Relaxed structures: P-3m1 Ge2Sb2Te5(0001) on Fddd RuGa2(010)

4 cells of Ge2Sb2Te5(0001) on 3 of RuGa2(010), with [1-210] along [30-1]; the film is strained by +2.1% and −3.8% in the plane and +1.2% along its normal. The learned potential PET-MAD placed the film on the substrate, for up to three pairs of terminations. DFT then relaxed up to 6 Å on each side of the interface, with the rest of the substrate held and the rest of the film rigid, and the same atoms of each slab alone.

The interface (66 Ga, 16 Ge, 33 Ru, 16 Sb and 40 Te atoms), relaxed in r2SCAN+rVV10:
171
Lattice="7.0712 4.3342 0 -7.0712 4.3342 0 0 0 69.12" pbc="T T F"
Ga -2.336 4.318 6.795
Ga 2.378 4.318 6.795
Ga 0.021 8.652 6.795
Ru 1.189 2.159 7.539
Ru -1.168 6.493 7.539
Ru 3.546 6.493 7.539
Ga -4.697 4.331 7.977
Ga 0.017 4.331 7.977
Ga 4.732 4.331 7.977
Ga -1.172 2.168 8.632
Ga -3.529 6.502 8.632
Ga 1.185 6.502 8.632
Ru -7.068 4.332 9.496
Ru -2.354 4.332 9.496
Ru 2.36 4.332 9.496
Ga 1.183 2.163 10.059
Ga -1.174 6.497 10.059
Ga 3.54 6.497 10.059
Ga -4.712 4.331 10.792
Ga 0.002 4.331 10.792
Ga 4.716 4.331 10.792
Ru -1.177 2.166 11.487
Ru -3.534 6.5 11.487
Ru 1.181 6.5 11.487
Ga 0 0 12.101
Ga -2.357 4.334 12.101
Ga 2.357 4.334 12.101
Ga -3.536 2.167 12.822
Ga 1.179 2.167 12.822
Ga -1.178 6.501 12.822
Ru -4.714 4.334 13.481
Ru 0 4.334 13.481
Ru 4.714 4.334 13.481
Ga -1.179 2.167 14.14
Ga 3.536 2.167 14.14
Ga 1.178 6.501 14.14
Ga 0 0 14.861
Ga -2.357 4.334 14.861
Ga 2.357 4.334 14.861
Ru -3.536 2.167 15.521
Ru 1.179 2.167 15.521
Ru -1.178 6.501 15.521
Ga -4.714 4.334 16.18
Ga 0 4.334 16.18
Ga 4.714 4.334 16.18
Ga -1.179 2.167 16.9
Ga 3.536 2.167 16.9
Ga 1.178 6.501 16.9
Ru 0 0 17.56
Ru -2.357 4.334 17.56
Ru 2.357 4.334 17.56
Ga -3.536 2.167 18.219
Ga 1.179 2.167 18.219
Ga -1.178 6.501 18.219
Ga -4.714 4.334 18.94
Ga 0 4.334 18.94
Ga 4.714 4.334 18.94
Ru -1.179 2.167 19.599
Ru 3.536 2.167 19.599
Ru 1.178 6.501 19.599
Ga 0 0 20.259
Ga -2.357 4.334 20.259
Ga 2.357 4.334 20.259
Ga -3.536 2.167 20.979
Ga 1.179 2.167 20.979
Ga -1.178 6.501 20.979
Ru -4.714 4.334 21.639
Ru 0 4.334 21.639
Ru 4.714 4.334 21.639
Ga -1.179 2.167 22.298
Ga 3.536 2.167 22.298
Ga 1.178 6.501 22.298
Ga 0 0 23.019
Ga -2.357 4.334 23.019
Ga 2.357 4.334 23.019
Ru 1.177 2.174 23.682
Ru -1.189 6.509 23.684
Ru 3.531 6.503 23.681
Ga -4.716 4.333 24.3
Ga -0.005 4.338 24.306
Ga 4.708 4.343 24.339
Ga 3.519 2.173 25.024
Ga 1.159 6.51 25.045
Ga -1.192 2.169 25.05
Ru -0.007 0.019 25.683
Ru -2.36 4.327 25.674
Ru 2.346 4.359 25.71
Ga 1.172 2.205 26.496
Ga -1.22 6.537 26.509
Ga 3.508 6.498 26.554
Ga -4.791 4.352 26.96
Ga -0.024 4.379 27
Ga 4.659 4.357 27.093
Ru 3.508 2.178 27.641
Ru -1.136 2.189 27.739
Ru 1.142 6.504 27.747
Ga -2.5 4.16 28.212
Ga 6.977 4.342 28.269
Ga 2.294 4.291 28.407
Te 0.067 2.845 30.037
Te -3.481 5.709 30.109
Te 0.626 7.017 30.315
Te 4.04 5.146 30.709
Sb -1.238 4.787 31.778
Sb -0.462 0.657 32.156
Sb -3.733 3.177 32.31
Sb 2.896 3.254 32.62
Te -1.811 7.192 34.25
Te -1.747 2.671 34.412
Te -5.304 5.008 34.424
Te 1.62 5.07 34.425
Ge 0.652 2.877 36.075
Ge -2.884 5.044 36.075
Ge 4.188 5.044 36.075
Ge 0.652 7.211 36.075
Te -0.527 0.688 37.814
Te -4.063 2.854 37.814
Te 3.008 2.854 37.814
Te -0.527 5.022 37.814
Ge -1.692 2.877 39.553
Ge -5.228 5.045 39.553
Ge 1.844 5.045 39.553
Ge -1.692 7.212 39.553
Te 0.683 2.859 41.227
Te -2.853 5.026 41.227
Te 4.219 5.026 41.227
Te 0.683 7.193 41.227
Sb -0.482 0.705 43.281
Sb -4.018 2.872 43.281
Sb 3.053 2.872 43.281
Sb -0.482 5.039 43.281
Te -1.631 2.861 44.998
Te -5.167 5.029 44.998
Te 1.904 5.029 44.998
Te -1.631 7.196 44.998
Te 0.577 2.859 48.17
Te -2.959 5.026 48.17
Te 4.112 5.026 48.17
Te 0.577 7.194 48.17
Sb -0.564 0.709 49.886
Sb -4.099 2.876 49.886
Sb 2.972 2.876 49.886
Sb -0.564 5.043 49.886
Te -1.733 2.857 51.939
Te -5.269 5.024 51.939
Te 1.802 5.024 51.939
Te -1.733 7.191 51.939
Ge 0.652 2.877 53.611
Ge -2.884 5.044 53.611
Ge 4.188 5.044 53.611
Ge 0.652 7.211 53.611
Te -0.527 0.688 55.349
Te -4.063 2.854 55.349
Te 3.008 2.854 55.349
Te -0.527 5.022 55.349
Ge -1.692 2.877 57.088
Ge -5.228 5.045 57.088
Ge 1.844 5.045 57.088
Ge -1.692 7.212 57.088
Te 0.734 2.857 58.756
Te -2.802 5.024 58.756
Te 4.269 5.024 58.756
Te 0.734 7.191 58.756
Sb -0.386 0.707 60.792
Sb -3.922 2.874 60.792
Sb 3.149 2.874 60.792
Sb -0.386 5.041 60.792
Te -1.513 2.856 62.511
Te -5.049 5.023 62.511
Te 2.022 5.023 62.511
Te -1.513 7.19 62.511

The strained slab of P-3m1 Ge2Sb2Te5(0001) alone (16 Ge, 16 Sb and 40 Te atoms), relaxed in r2SCAN+rVV10:
72
Lattice="7.0712 4.3342 0 -7.0712 4.3342 0 0 0 46.08" pbc="T T F"
Te 0.283 3.038 7.096
Te -3.253 5.205 7.098
Te 3.819 5.205 7.097
Te 0.283 7.372 7.099
Sb -0.804 0.886 8.815
Sb -4.339 3.051 8.816
Sb 2.732 3.053 8.814
Sb -0.804 5.218 8.815
Te -5.497 5.204 10.849
Te 1.575 5.203 10.85
Te -1.961 7.37 10.849
Te -1.961 3.036 10.85
Ge 0.494 3.058 12.535
Ge -3.041 5.225 12.535
Ge 4.03 5.225 12.535
Ge 0.494 7.392 12.535
Te -0.685 0.868 14.274
Te -4.221 3.035 14.274
Te 2.851 3.035 14.274
Te -0.685 5.202 14.274
Ge -1.85 3.058 16.013
Ge -5.385 5.225 16.013
Ge 1.686 5.225 16.013
Ge -1.85 7.392 16.013
Te 0.525 3.04 17.688
Te -3.01 5.207 17.688
Te 4.061 5.207 17.688
Te 0.525 7.374 17.688
Sb -0.64 0.886 19.742
Sb -4.176 3.053 19.742
Sb 2.896 3.053 19.742
Sb -0.64 5.22 19.742
Te -1.789 3.042 21.458
Te -5.325 5.209 21.458
Te 1.747 5.209 21.458
Te -1.789 7.376 21.458
Te 0.419 3.04 24.63
Te -3.117 5.207 24.63
Te 3.955 5.207 24.63
Te 0.419 7.374 24.63
Sb -0.722 0.89 26.346
Sb -4.257 3.057 26.346
Sb 2.814 3.057 26.346
Sb -0.722 5.224 26.346
Te -1.891 3.037 28.399
Te -5.427 5.204 28.399
Te 1.645 5.204 28.399
Te -1.891 7.372 28.399
Ge 0.494 3.058 30.071
Ge -3.041 5.225 30.071
Ge 4.03 5.225 30.071
Ge 0.494 7.392 30.071
Te -0.685 0.868 31.809
Te -4.221 3.035 31.809
Te 2.851 3.035 31.809
Te -0.685 5.202 31.809
Ge -1.85 3.058 33.548
Ge -5.385 5.225 33.548
Ge 1.686 5.225 33.548
Ge -1.85 7.392 33.548
Te 0.576 3.038 35.216
Te -2.96 5.205 35.216
Te 4.112 5.205 35.216
Te 0.576 7.372 35.216
Sb -0.544 0.888 37.253
Sb -4.08 3.055 37.253
Sb 2.992 3.055 37.253
Sb -0.544 5.222 37.253
Te -1.671 3.037 38.971
Te -5.207 5.204 38.971
Te 1.865 5.204 38.971
Te -1.671 7.371 38.971
